Relaxed crystal structures

PdSBr2 (P-1), relaxed in r2SCAN+rVV10:
{"group": "P-1", "cell": {"a": 4.076, "b": 6.647, "c": 8.346, "alpha": 104.78, "beta": 107.33, "gamma": 101.68}, "sites": [["Pd", "2i", 0.2489, 0.2396, 0.5006], ["S", "2i", 0.2973, 0.0152, 0.6666], ["Br", "2i", 0.2545, 0.1968, 0.9208], ["Br", "2i", 0.1793, 0.4593, 0.2941]]}

PdSiBr8 (P-1), relaxed in r2SCAN+rVV10:
{"group": "P-1", "cell": {"a": 11.906, "b": 9.985, "c": 6.408, "alpha": 90.31, "beta": 79.45, "gamma": 53.78}, "sites": [["Pd", "2i", 0.0884, -0.026, 0.2199], ["Si", "2i", 0.3137, 0.3111, 0.8023], ["Br", "2i", 0.0273, 0.1446, 0.9222], ["Br", "2i", 0.1482, 0.8036, 0.5185], ["Br", "2i", 0.1935, 0.0999, 0.3378], ["Br", "2i", 0.3193, 0.7504, -0.0092], ["Br", "2i", 0.4005, 0.0471, 0.7747], ["Br", "2i", 0.2829, 0.4008, 0.1363], ["Br", "2i", 0.1062, 0.4567, 0.7115], ["Br", "2i", 0.4572, 0.3489, 0.5886]]}

PdSiBr7 (P-1), relaxed in r2SCAN+rVV10:
{"group": "P-1", "cell": {"a": 10.024, "b": 10.045, "c": 6.29, "alpha": 91.7, "beta": 88.67, "gamma": 120.2}, "sites": [["Pd", "1a", 0, 0, 0], ["Pd", "1b", 0, 0, 0.5], ["Si", "2i", 0.6667, 0.3334, 0.3595], ["Br", "2i", 0.0589, 0.2259, 0.2326], ["Br", "2i", 0.1689, 0.9434, 0.2673], ["Br", "2i", 0.7807, 0.8364, 0.25], ["Br", "2i", 0.4892, 0.38, 0.245], ["Br", "2i", 0.6202, 0.1073, 0.2382], ["Br", "2i", 0.8944, 0.513, 0.2494], ["Br", "2i", 0.6619, 0.3335, 0.7096]]}

PdSiBr7 (P-1), no spin, relaxed in r2SCAN+rVV10:
{"group": "P-1", "cell": {"a": 9.941, "b": 10.113, "c": 6.367, "alpha": 91.56, "beta": 90.51, "gamma": 120.09}, "sites": [["Pd", "1a", 0, 0, 0], ["Pd", "1b", 0, 0, 0.5], ["Si", "2i", 0.6655, 0.3347, 0.3665], ["Br", "2i", 0.0611, 0.2426, 0.1946], ["Br", "2i", 0.166, 0.9559, 0.2573], ["Br", "2i", 0.7838, 0.8486, 0.2469], ["Br", "2i", 0.4839, 0.3797, 0.2511], ["Br", "2i", 0.6159, 0.1089, 0.2451], ["Br", "2i", 0.8914, 0.5121, 0.2596], ["Br", "2i", 0.6656, 0.3334, 0.7126]]}

PdSiBr7 (P-1), relaxed in r2SCAN:
{"group": "P-1", "cell": {"a": 10.43, "b": 10.452, "c": 6.412, "alpha": 91.86, "beta": 88.57, "gamma": 120.21}, "sites": [["Pd", "1a", 0, 0, 0], ["Pd", "1b", 0, 0, 0.5], ["Si", "2i", 0.6662, 0.3334, 0.3568], ["Br", "2i", 0.0611, 0.2179, 0.2303], ["Br", "2i", 0.1594, 0.9423, 0.2694], ["Br", "2i", 0.7909, 0.8478, 0.2503], ["Br", "2i", 0.4951, 0.3777, 0.2448], ["Br", "2i", 0.6223, 0.1161, 0.237], ["Br", "2i", 0.8852, 0.5065, 0.249], ["Br", "2i", 0.6608, 0.3336, 0.7]]}

PdSiBr7 (P-1), relaxed in r2SCAN+rVV10:
{"group": "P-1", "cell": {"a": 6.419, "b": 6.442, "c": 15.628, "alpha": 92.22, "beta": 88.87, "gamma": 118.13}, "sites": [["Pd", "2i", 0.6659, 0.3338, -0.0002], ["Si", "2i", 0.3203, 0.6635, 0.3517], ["Br", "2i", 0.3265, 0.983, 0.0921], ["Br", "2i", 0.9725, 0.3371, 0.0933], ["Br", "2i", 0.64, 0.6472, 0.0916], ["Br", "2i", 0.3135, 0.3376, 0.3003], ["Br", "2i", -0.0001, 0.6734, 0.3109], ["Br", "2i", 0.6336, 0.9699, 0.3027], ["Br", "2i", 0.3334, 0.6711, 0.4915]]}

PdSiBr7 (P-1), relaxed in r2SCAN+rVV10:
{"group": "P-1", "cell": {"a": 9.984, "b": 10.142, "c": 6.613, "alpha": 82.75, "beta": 75.14, "gamma": 59.72}, "sites": [["Pd", "1a", 0, 0, 0], ["Pd", "1b", 0, 0, 0.5], ["Si", "2i", 0.3105, 0.3315, 0.1481], ["Br", "2i", 0.2129, 0.9339, 0.1856], ["Br", "2i", 0.1777, 0.808, 0.7148], ["Br", "2i", 0.0683, 0.1886, 0.7891], ["Br", "2i", 0.0631, 0.3858, 0.2615], ["Br", "2i", 0.4677, 0.1043, 0.2591], ["Br", "2i", 0.3546, 0.4976, 0.2627], ["Br", "2i", 0.3664, 0.336, 0.803]]}
